Relaxed structures: P-3m1 TiTe2(0001) on Fm-3m KI(100)

12 cells of TiTe2(0001) on 6 of KI(100), with [11-20] along [01-3]; the film is strained by +3.1% and −3.7% in the plane and +0.7% along its normal. The learned potential PET-MAD placed the film on the substrate, for up to three pairs of terminations. DFT then relaxed up to 6 Å on each side of the interface, with the rest of the substrate held and the rest of the film rigid, and the same atoms of each slab alone.

The interface (36 I, 36 K, 48 Te and 24 Ti atoms), relaxed in r2SCAN+rVV10:
144
Lattice="4.9589 9.9177 0 -9.9177 9.9177 0 0 0 44.8" pbc="T T F"
I 0.001 0.001 6.804
K -2.477 2.482 6.839
I -4.957 4.96 6.804
I 0.001 4.96 6.804
K -7.436 7.441 6.839
K -2.477 7.441 6.839
K 2.482 7.44 6.839
I -4.957 9.918 6.804
I 0.001 9.918 6.804
K -7.436 12.399 6.839
K -2.477 12.399 6.839
I -4.957 14.877 6.804
K -4.947 4.968 10.31
K 0.012 4.968 10.31
I -2.483 7.439 10.326
I 2.476 7.439 10.326
K -9.906 9.927 10.31
K -4.947 9.927 10.31
K 0.012 9.927 10.31
I -7.442 12.398 10.326
I -2.483 12.398 10.326
I 2.476 12.398 10.326
K -4.947 14.886 10.31
I -2.483 17.357 10.326
I 0 0 13.824
K -2.479 2.479 13.824
I -4.959 4.959 13.824
I 0 4.959 13.824
K -7.438 7.438 13.824
K -2.479 7.438 13.824
K 2.479 7.438 13.824
I -4.959 9.918 13.824
I 0 9.918 13.824
K -7.438 12.397 13.824
K -2.479 12.397 13.824
I -4.959 14.877 13.824
K 0 0 17.33
I -2.479 2.479 17.33
K -4.959 4.959 17.33
K 0 4.959 17.33
I -7.438 7.438 17.33
I -2.479 7.438 17.33
I 2.479 7.438 17.33
K -4.959 9.918 17.33
K 0 9.918 17.33
I -7.438 12.397 17.33
I -2.479 12.397 17.33
K -4.959 14.877 17.33
I -0.016 4.958 20.848
K -7.423 7.44 20.809
K -2.496 7.44 20.833
K 2.463 7.441 20.788
I -0.017 9.92 20.817
K -7.441 12.405 20.837
K -2.489 12.406 20.825
K 2.474 12.389 20.827
I -4.963 14.89 20.825
I -4.956 19.831 20.81
I -4.962 9.93 20.854
I 0.002 14.868 20.852
I 2.436 7.459 24.229
I -7.385 7.448 24.272
I -2.521 7.447 24.325
K -9.896 9.901 24.275
K -0.049 9.918 24.295
I 2.479 12.334 24.314
I -7.447 12.418 24.327
I -2.503 12.42 24.305
K -4.968 14.913 24.305
K -0.035 4.955 24.358
K -4.964 9.948 24.388
K 0.013 14.851 24.373
Te -0.524 0.583 27.95
Te -4.659 7.187 27.944
Te -6.729 10.492 27.942
Te -2.999 10.494 27.935
Te 0.729 10.501 27.943
Te -5.072 13.811 27.95
Te -1.347 13.82 27.945
Te -2.584 3.913 27.953
Te 1.131 3.906 27.957
Te -0.915 7.186 27.964
Te 2.794 7.185 28.007
Te -3.43 17.103 27.985
Ti -3.162 12.675 29.646
Ti -0.693 2.778 29.661
Ti -2.752 6.085 29.672
Ti 0.97 6.077 29.706
Ti -8.538 9.368 29.672
Ti -4.821 9.37 29.657
Ti -1.099 9.376 29.658
Ti 2.621 9.37 29.675
Ti -6.889 12.675 29.656
Ti 0.557 12.696 29.653
Ti -5.234 15.99 29.714
Ti -1.52 15.994 29.678
Te -4.572 4.954 31.373
Te -0.861 4.952 31.386
Te -6.634 8.263 31.377
Te -2.921 8.267 31.368
Te 0.793 8.274 31.387
Te -8.711 11.566 31.36
Te -4.984 11.563 31.353
Te -1.264 11.567 31.352
Te 2.449 11.572 31.36
Te -7.052 14.848 31.393
Te -3.325 14.85 31.38
Te -5.398 18.187 31.396
Te -2.717 3.795 34.652
Te 1.002 3.795 34.652
Te -4.783 7.101 34.652
Te -1.064 7.101 34.652
Te 2.655 7.101 34.652
Te -6.849 10.407 34.652
Te -3.13 10.407 34.652
Te 0.589 10.407 34.652
Te 4.308 10.407 34.652
Te -5.196 13.713 34.652
Te -1.477 13.713 34.652
Te -3.543 17.019 34.652
Ti -0.816 2.674 36.365
Ti -2.882 5.979 36.365
Ti 0.837 5.979 36.365
Ti -8.667 9.285 36.365
Ti -4.948 9.285 36.365
Ti -1.229 9.285 36.365
Ti 2.49 9.285 36.365
Ti -7.014 12.591 36.365
Ti -3.295 12.591 36.365
Ti 0.424 12.591 36.365
Ti -5.361 15.897 36.365
Ti -1.642 15.897 36.365
Te -4.709 4.865 38.086
Te -0.99 4.865 38.086
Te -6.775 8.171 38.086
Te -3.056 8.171 38.086
Te 0.664 8.171 38.086
Te -8.841 11.477 38.086
Te -5.122 11.477 38.086
Te -1.403 11.477 38.086
Te 2.316 11.477 38.086
Te -7.188 14.783 38.086
Te -3.469 14.783 38.086
Te -5.535 18.089 38.086

The strained slab of P-3m1 TiTe2(0001) alone (48 Te and 24 Ti atoms), relaxed in r2SCAN+rVV10:
72
Lattice="4.9589 9.9177 0 -9.9177 9.9177 0 0 0 24" pbc="T T F"
Te -0.516 0.58 6.952
Te -2.582 3.886 6.953
Te 1.137 3.886 6.952
Te -4.648 7.192 6.953
Te -0.929 7.192 6.953
Te 2.79 7.192 6.952
Te -6.715 10.498 6.952
Te -2.996 10.498 6.953
Te 0.723 10.498 6.952
Te -5.062 13.803 6.952
Te -1.342 13.804 6.952
Te -3.409 17.109 6.953
Ti -0.687 2.767 8.67
Ti -2.751 6.076 8.671
Ti 0.968 6.072 8.669
Ti -8.537 9.38 8.67
Ti -4.819 9.38 8.67
Ti -1.098 9.381 8.671
Ti 2.619 9.38 8.669
Ti -6.884 12.686 8.67
Ti -3.167 12.686 8.67
Ti 0.554 12.688 8.67
Ti -5.231 15.993 8.67
Ti -1.512 15.991 8.67
Te -4.568 4.952 10.369
Te -0.848 4.951 10.369
Te -6.633 8.257 10.369
Te -2.914 8.258 10.369
Te 0.805 8.257 10.368
Te -8.7 11.563 10.369
Te -4.981 11.563 10.37
Te -1.262 11.564 10.369
Te 2.458 11.564 10.369
Te -7.047 14.868 10.369
Te -3.328 14.869 10.369
Te -5.394 18.175 10.369
Te -2.7 3.824 13.593
Te 1.019 3.824 13.593
Te -4.766 7.13 13.593
Te -1.047 7.13 13.593
Te 2.672 7.13 13.593
Te -6.832 10.436 13.593
Te -3.113 10.436 13.593
Te 0.606 10.436 13.593
Te 4.325 10.436 13.593
Te -5.179 13.742 13.593
Te -1.46 13.742 13.593
Te -3.526 17.048 13.593
Ti -0.799 2.702 15.306
Ti -2.865 6.008 15.306
Ti 0.854 6.008 15.306
Ti -8.65 9.314 15.306
Ti -4.931 9.314 15.306
Ti -1.212 9.314 15.306
Ti 2.507 9.314 15.306
Ti -6.997 12.62 15.306
Ti -3.278 12.62 15.306
Ti 0.441 12.62 15.306
Ti -5.344 15.926 15.306
Ti -1.625 15.926 15.306
Te -4.692 4.894 17.027
Te -0.973 4.894 17.027
Te -6.758 8.2 17.027
Te -3.039 8.2 17.027
Te 0.68 8.2 17.027
Te -8.824 11.506 17.027
Te -5.105 11.506 17.027
Te -1.386 11.506 17.027
Te 2.333 11.506 17.027
Te -7.171 14.812 17.027
Te -3.452 14.812 17.027
Te -5.518 18.117 17.027
